Relaxed structures: monolayer MoSSe (S side down) on Sc(0001)

The learned potential PET-MAD placed the sheet on the contact. DFT then relaxed the sheet and the contact's outer planes.

The sheet on a slab of the contact (MoSSc4Se), relaxed in r2SCAN+rVV10:
7
Lattice="3.2367 0 0 -1.6183 2.803 0 0 0 26.9636" pbc="T T F"
Sc 0 1.869 7.004
Sc 0 0 9.579
Sc 0 1.869 12.211
Sc -1.616 2.802 14.917
S 0.003 1.868 16.665
Mo -1.615 2.802 18.335
Se 0.003 1.868 20.007

The sheet on a slab of the contact (MoSSc5Se), relaxed in r2SCAN+rVV10:
8
Lattice="3.2367 0 0 -1.6183 2.803 0 0 0 29.641" pbc="T T F"
Sc 0 0 7.018
Sc 0 1.869 9.622
Sc 0 0 12.262
Sc 0 1.869 14.877
Sc -1.616 2.802 17.579
S 0.002 1.868 19.325
Mo -1.616 2.802 20.996
Se 0.002 1.868 22.668
